Relaxed surfaces of CaThY6C10 (Pm)

Miller indices refer to the conventional cell with roughly a = 13.8 Å, b = 7.4 Å, c = 13.3 Å, beta = 119.8°. A slab's termination, or an adsorbate's site, needn't be the most stable one. Unless it was free, the lattice is the bulk crystal's, which may come from another functional.

A (001) slab (40 C, 4 Ca, 4 Th and 24 Y atoms), relaxed in RPBE with the first 24 atoms held:
72
Lattice="7.4499 0 0 0 13.9809 0 0 0 26.1889" pbc="T T F"
Y 3.725 2.978 11.4
Th 0 2.991 11.485
C 0 11.61 11.599
C 3.725 11.598 11.616
Y 0 9.045 11.876
Y 3.725 9.018 11.888
Y 1.853 13.883 12
Y 5.597 13.883 12
C 3.725 6.611 12.422
C 0 6.693 12.43
C 3.725 5.293 12.672
C 0 5.37 12.652
C 0 1.3 13.46
C 3.725 1.381 13.496
C 3.725 0.087 13.842
C 0 0.019 13.878
Y 1.865 6.783 14.249
Y 5.585 6.783 14.249
Y 0 11.654 14.388
Y 3.725 11.662 14.379
C 0 9.108 14.667
C 3.725 9.111 14.652
Y 3.725 3.727 14.834
Y 0 3.774 14.911
C 0 10.665 7.936
C 3.725 10.674 7.938
C 0 11.944 7.993
C 3.725 11.954 7.993
Ca 1.856 3.612 8.392
Ca 5.594 3.612 8.392
Y 0 8.31 8.649
Y 3.725 8.31 8.654
Th 0 0.365 8.972
Th 3.725 0.373 9.008
C 0 5.884 8.969
C 3.725 5.862 8.99
C 0 4.732 9.622
C 3.725 4.701 9.609
Y 1.866 11.124 9.705
Y 5.584 11.124 9.705
C 1.842 1.648 10.169
C 5.608 1.648 10.169
C 1.866 8.717 10.173
C 5.584 8.717 10.173
Y 1.853 6.258 10.771
Y 5.597 6.258 10.771
C 0 12.687 10.781
C 3.725 12.679 10.796
C 0 8.004 15.42
C 3.725 8.006 15.44
Y 1.856 0.435 15.483
Y 5.594 0.435 15.483
C 1.894 5.065 16.071
C 5.556 5.065 16.071
C 1.864 11.978 16.099
C 5.586 11.978 16.099
Y 1.87 9.558 16.546
Y 5.58 9.558 16.546
C 3.725 2.013 16.623
C 0 1.997 16.651
Y 0 6.376 17.132
Th 3.725 6.33 17.23
C 0 0.83 17.263
C 3.725 0.859 17.254
Y 0 12.344 17.618
Y 3.725 12.381 17.613
Ca 1.87 3.156 17.823
Ca 5.58 3.156 17.823
C 0 8.652 18.235
C 3.725 8.743 18.263
C 0 9.932 18.292
C 3.725 10.022 18.319

A (001) slab with N added as an adsorbate (40 C, 4 Ca, 1 N, 4 Th and 24 Y atoms), relaxed in RPBE with the first 48 atoms held:
73
Lattice="7.4499 0 0 0 13.9809 0 0 0 26.1889" pbc="T T F"
C 0 10.665 6.686
C 3.725 10.674 6.688
C 0 11.944 6.743
C 3.725 11.954 6.743
Ca 1.856 3.612 7.142
Ca 5.594 3.612 7.142
Y 0 8.31 7.399
Y 3.725 8.31 7.404
Th 0 0.365 7.722
C 0 5.884 7.719
C 3.725 5.862 7.74
Th 3.725 0.373 7.758
C 0 4.732 8.372
C 3.725 4.701 8.359
Y 1.866 11.124 8.455
Y 5.584 11.124 8.455
C 1.842 1.648 8.919
C 5.608 1.648 8.919
C 1.866 8.717 8.923
C 5.584 8.717 8.923
Y 1.853 6.258 9.521
Y 5.597 6.258 9.521
C 0 12.687 9.531
C 3.725 12.679 9.546
Th 0 2.991 10.235
Y 3.725 2.978 10.15
C 0 11.61 10.349
C 3.725 11.598 10.366
Y 0 9.045 10.626
Y 3.725 9.018 10.638
Y 1.853 13.883 10.75
Y 5.597 13.883 10.75
C 3.725 6.611 11.172
C 0 6.693 11.18
C 3.725 5.293 11.422
C 0 5.37 11.402
C 0 1.3 12.21
C 3.725 1.381 12.246
C 0 0.019 12.628
C 3.725 0.087 12.592
Y 1.865 6.783 12.999
Y 5.585 6.783 12.999
Y 0 11.654 13.138
Y 3.725 11.662 13.129
C 0 9.108 13.417
C 3.725 9.111 13.402
Y 3.725 3.727 13.584
Y 0 3.774 13.661
C 3.725 8.01 14.146
Y 1.851 0.414 14.231
Y 5.599 0.414 14.231
C 0 8.001 14.168
C 1.82 5.053 14.725
C 5.63 5.053 14.725
C 1.862 11.968 14.863
C 5.588 11.968 14.863
C 3.725 1.931 15.275
Y 1.857 9.55 15.308
Y 5.592 9.551 15.308
C 0 1.987 15.484
Y 0 6.368 15.819
C 3.725 0.831 15.981
C 0 0.838 16.092
Th 3.725 6.193 16.153
Y 0 12.312 16.379
Y 3.725 12.365 16.365
Ca 2.03 3.157 16.671
Ca 5.42 3.157 16.671
C 0 8.621 16.997
C 3.725 8.741 17.054
C 0 9.901 17.053
C 3.725 10.017 17.082
N 3.725 4.428 17.378

A (001) slab with N added as an adsorbate (40 C, 4 Ca, 1 N, 4 Th and 24 Y atoms), relaxed in RPBE with the first 48 atoms held:
73
Lattice="7.4499 0 0 0 13.9809 0 0 0 26.1889" pbc="T T F"
C 0 9.932 6.647
C 3.725 10.022 6.619
C 0 8.652 6.704
C 3.725 8.743 6.676
Ca 1.87 3.156 7.116
Ca 5.58 3.156 7.116
Y 0 12.344 7.32
Y 3.725 12.381 7.326
C 0 0.83 7.676
C 3.725 0.859 7.684
Th 3.725 6.33 7.708
Y 0 6.376 7.807
C 0 1.997 8.288
C 3.725 2.013 8.316
Y 1.87 9.558 8.393
Y 5.58 9.558 8.393
C 1.864 11.978 8.84
C 5.586 11.978 8.84
C 1.894 5.065 8.867
C 5.556 5.065 8.867
Y 1.856 0.435 9.455
Y 5.594 0.435 9.455
C 0 8.004 9.519
C 3.725 8.006 9.499
Y 0 3.774 10.028
Y 3.725 3.727 10.104
C 0 9.108 10.272
C 3.725 9.111 10.287
Y 0 11.654 10.551
Y 3.725 11.662 10.56
Y 1.865 6.783 10.69
Y 5.585 6.783 10.69
C 0 0.019 11.061
C 3.725 0.087 11.097
C 3.725 1.381 11.443
C 0 1.3 11.479
C 3.725 5.293 12.267
C 0 5.37 12.287
C 3.725 6.611 12.517
C 0 6.693 12.509
Y 1.853 13.883 12.939
Y 5.597 13.883 12.939
Y 0 9.045 13.063
Y 3.725 9.018 13.051
C 0 11.61 13.34
C 3.725 11.598 13.323
Th 0 2.991 13.454
Y 3.725 2.978 13.539
C 3.725 12.669 14.107
Y 1.849 6.277 14.164
Y 5.601 6.277 14.164
C 0 12.692 14.168
C 1.768 1.658 14.69
C 5.682 1.658 14.689
C 1.864 8.724 14.779
C 5.586 8.724 14.779
C 3.725 4.766 15.227
Y 1.847 11.131 15.256
Y 5.603 11.131 15.256
C 0 4.718 15.429
Th 0 0.35 15.905
C 3.725 5.884 15.91
C 0 5.869 16.045
Th 3.725 0.504 16.111
Y 0 8.331 16.298
Y 3.725 8.32 16.287
Ca 2.039 3.586 16.625
Ca 5.411 3.587 16.625
C 0 10.673 17.028
C 3.725 10.677 17.011
C 0 11.952 16.982
C 3.725 11.954 16.996
N 3.725 2.271 17.33

A (001) slab with N added as an adsorbate (40 C, 4 Ca, 1 N, 4 Th and 24 Y atoms), relaxed in RPBE with the first 48 atoms held:
73
Lattice="7.4499 0 0 0 13.9809 0 0 0 26.1889" pbc="T T F"
C 0 9.932 6.647
C 3.725 10.022 6.619
C 0 8.652 6.704
C 3.725 8.743 6.676
Ca 1.87 3.156 7.116
Ca 5.58 3.156 7.116
Y 0 12.344 7.32
Y 3.725 12.381 7.326
C 0 0.83 7.676
C 3.725 0.859 7.684
Th 3.725 6.33 7.708
Y 0 6.376 7.807
C 0 1.997 8.288
C 3.725 2.013 8.316
Y 1.87 9.558 8.393
Y 5.58 9.558 8.393
C 1.864 11.978 8.84
C 5.586 11.978 8.84
C 1.894 5.065 8.867
C 5.556 5.065 8.867
Y 1.856 0.435 9.455
Y 5.594 0.435 9.455
C 0 8.004 9.519
C 3.725 8.006 9.499
Y 0 3.774 10.028
Y 3.725 3.727 10.104
C 0 9.108 10.272
C 3.725 9.111 10.287
Y 0 11.654 10.551
Y 3.725 11.662 10.56
Y 1.865 6.783 10.69
Y 5.585 6.783 10.69
C 0 0.019 11.061
C 3.725 0.087 11.097
C 3.725 1.381 11.443
C 0 1.3 11.479
C 3.725 5.293 12.267
C 0 5.37 12.287
C 3.725 6.611 12.517
C 0 6.693 12.509
Y 1.853 13.883 12.939
Y 5.597 13.883 12.939
Y 0 9.045 13.063
Y 3.725 9.018 13.051
C 0 11.61 13.34
C 3.725 11.598 13.323
Th 0 2.991 13.454
Y 3.725 2.978 13.539
C 3.734 12.676 14.13
Y 1.855 6.267 14.181
Y 5.595 6.294 14.167
C 7.441 12.682 14.154
C 1.842 1.736 14.454
C 5.616 1.747 14.751
C 1.864 8.719 14.786
C 5.585 8.721 14.773
C 0.032 4.738 15.348
C 3.693 4.703 15.34
Y 1.862 11.12 15.265
Y 5.584 11.117 15.256
C 3.734 5.856 15.967
C 7.44 5.879 16.004
Th 0.108 0.395 16.098
Th 3.616 0.397 16.082
Y 3.724 8.303 16.295
Y 7.449 8.31 16.301
Ca 1.864 3.432 16.507
Ca 5.586 3.657 16.468
C 3.725 10.642 17.024
C 7.447 10.642 17.029
C 3.734 11.919 16.981
C 7.432 11.918 16.987
N 1.872 1.23 17.209
